Relaxed surfaces of ScCu4P2 (P42/mnm)

Miller indices refer to the conventional cell with roughly a = 7.0 Å, c = 3.6 Å. A slab's termination, or an adsorbate's site, needn't be the most stable one. Unless it was free, the lattice is the bulk crystal's, which may come from another functional.

A (211) slab with H added as an adsorbate (24 Cu, 1 H, 12 P and 6 Sc atoms), relaxed in RPBE with the first 23 atoms held:
43
Lattice="8.1355 0 0 -3.4659 9.8219 0 0 0 21.4514" pbc="T T F"
P 4.159 1.961 6.245
Cu 1.662 9.71 6.282
P 0.252 1.394 6.726
Cu 3.121 7.262 6.738
Cu 2.078 2.775 6.863
Cu -0.336 3.695 7.07
Cu 1.504 5.395 7.1
P 0.925 7.67 7.057
Cu -0.915 6.207 7.161
Sc -1.131 9.572 7.175
Sc 4.648 4.401 7.299
Cu 6.163 1.827 7.568
P 5.211 7.203 7.585
Cu 4.05 9.374 7.749
Cu 3.666 1.932 8.638
P 2.413 4.093 8.812
Cu 1.579 9.451 8.768
P 6.461 3.653 9.134
Cu 0.226 5.001 9.354
Cu 0.034 7.55 9.358
Sc 0.602 1.867 9.476
Sc 2.937 6.778 9.476
Cu 5.839 6.005 9.593
Cu -2.503 8.559 9.598
P 2.851 0.081 9.799
P 3.453 9.472 10.127
Cu 4.295 4.116 10.18
Cu 5.681 1.8 10.3
Cu 1.816 4.155 11.193
P 0.694 6.323 11.337
Cu 3.186 1.937 11.358
Sc 1.159 9.171 11.692
Sc -1.127 3.977 11.778
Cu 4.314 8.152 11.804
P 4.989 5.923 11.893
Cu -1.298 7.364 11.907
Cu 1.59 0.067 11.978
Cu 7.261 0.949 12.066
P 0.944 2.331 12.244
Cu 2.772 6.234 12.219
P 5.19 1.82 12.68
Cu 4.196 3.887 12.666
H -0.789 8.803 12.712

A (211) slab with CH3 added as an adsorbate (1 C, 24 Cu, 3 H, 12 P and 6 Sc atoms), relaxed in RPBE with the first 23 atoms held:
46
Lattice="8.1355 0 0 -3.4659 9.8219 0 0 0 21.4514" pbc="T T F"
P 4.159 1.961 6.245
Cu 1.662 9.71 6.282
P 0.252 1.394 6.726
Cu 3.121 7.262 6.738
Cu 2.078 2.775 6.863
Cu -0.336 3.695 7.07
Cu 1.504 5.395 7.1
P 0.925 7.67 7.057
Cu -0.915 6.207 7.161
Sc -1.131 9.572 7.175
Sc 4.648 4.401 7.299
Cu 6.163 1.827 7.568
P 5.211 7.203 7.585
Cu 4.05 9.374 7.749
Cu 3.666 1.932 8.638
P 2.413 4.093 8.812
Cu 1.579 9.451 8.768
P 6.461 3.653 9.134
Cu 0.226 5.001 9.354
Cu 0.034 7.55 9.358
Sc 0.602 1.867 9.476
Sc 2.937 6.778 9.476
Cu 5.839 6.005 9.593
Cu -2.49 8.576 9.587
P 2.892 0.076 9.842
P 3.445 9.49 10.142
Cu 4.298 4.086 10.159
Cu 5.678 1.796 10.312
Cu 1.88 4.329 11.275
P 0.596 6.348 11.296
Cu 3.198 1.941 11.393
Sc -1.13 4.026 11.756
P 4.742 5.948 11.774
Cu -1.422 7.304 11.77
Sc 1.291 9.109 11.816
Cu 1.569 0.082 11.866
Cu 4.393 8.258 11.865
Cu 7.31 1.043 12.075
P 0.99 2.422 12.199
Cu 2.587 6.663 12.428
P 5.218 1.852 12.696
Cu 4.243 3.905 12.653
C 1.976 7.988 13.917
H 0.949 8.423 13.997
H 2.676 8.693 14.382
H 1.914 7.108 14.586

A (211) slab with CH3 added as an adsorbate (1 C, 24 Cu, 3 H, 12 P and 6 Sc atoms), relaxed in RPBE with the first 23 atoms held:
46
Lattice="8.1355 0 0 -3.4659 9.8219 0 0 0 21.4514" pbc="T T F"
P 4.159 1.961 6.245
Cu 1.662 9.71 6.282
P 0.252 1.394 6.726
Cu 3.121 7.262 6.738
Cu 2.078 2.775 6.863
Cu -0.336 3.695 7.07
Cu 1.504 5.395 7.1
P 0.925 7.67 7.057
Cu -0.915 6.207 7.161
Sc -1.131 9.572 7.175
Sc 4.648 4.401 7.299
Cu 6.163 1.827 7.568
P 5.211 7.203 7.585
Cu 4.05 9.374 7.749
Cu 3.666 1.932 8.638
P 2.413 4.093 8.812
Cu 1.579 9.451 8.768
P 6.461 3.653 9.134
Cu 0.226 5.001 9.354
Cu 0.034 7.55 9.358
Sc 0.602 1.867 9.476
Sc 2.937 6.778 9.476
Cu 5.839 6.005 9.593
Cu -2.501 8.559 9.606
P 2.851 0.078 9.818
P 3.45 9.477 10.122
Cu 4.297 4.115 10.176
Cu 5.685 1.792 10.291
Cu 1.817 4.174 11.197
P 0.699 6.337 11.325
Cu 3.19 1.953 11.351
Sc 1.144 9.176 11.714
Sc -1.131 3.966 11.773
Cu 4.311 8.162 11.796
P 4.977 5.928 11.88
Cu -1.301 7.37 11.881
Cu 1.654 0.032 11.997
Cu 7.277 0.945 12.059
P 0.951 2.336 12.219
Cu 2.767 6.254 12.225
P 5.211 1.856 12.66
Cu 4.176 3.905 12.666
C -0.702 8.807 13.562
H 0.359 8.998 13.852
H -0.946 7.838 14.032
H -1.261 9.56 14.145

A (211) slab (24 Cu, 12 P and 6 Sc atoms), relaxed in RPBE with the first 23 atoms held:
42
Lattice="8.1355 0 0 -3.4659 9.8219 0 0 0 21.4514" pbc="T T F"
P 4.159 1.961 6.245
Cu 1.662 9.71 6.282
P 0.252 1.394 6.726
Cu 3.121 7.262 6.738
Cu 2.078 2.775 6.863
Cu -0.336 3.695 7.07
Cu 1.504 5.395 7.1
P 0.925 7.67 7.057
Cu -0.915 6.207 7.161
Sc -1.131 9.572 7.175
Sc 4.648 4.401 7.299
Cu 6.163 1.827 7.568
P 5.211 7.203 7.585
Cu 4.05 9.374 7.749
Cu 3.666 1.932 8.638
P 2.413 4.093 8.812
Cu 1.579 9.451 8.768
P 6.461 3.653 9.134
Cu 0.226 5.001 9.354
Cu 0.034 7.55 9.358
Sc 0.602 1.867 9.476
Sc 2.937 6.778 9.476
Cu 5.839 6.005 9.593
Cu -2.492 8.556 9.598
P 2.871 0.081 9.817
P 3.452 9.462 10.139
Cu 4.294 4.102 10.18
Cu 5.677 1.799 10.309
Cu 1.821 4.18 11.197
Cu 3.17 1.91 11.384
P 0.666 6.354 11.366
Sc 1.22 9.16 11.655
Sc -1.135 3.979 11.777
Cu -1.345 7.354 11.791
Cu 1.536 0.043 11.885
P 4.954 5.891 11.891
Cu 4.364 8.165 11.852
Cu 7.258 0.959 12.092
P 0.948 2.344 12.234
Cu 2.755 6.292 12.211
P 5.177 1.788 12.697
Cu 4.193 3.857 12.663
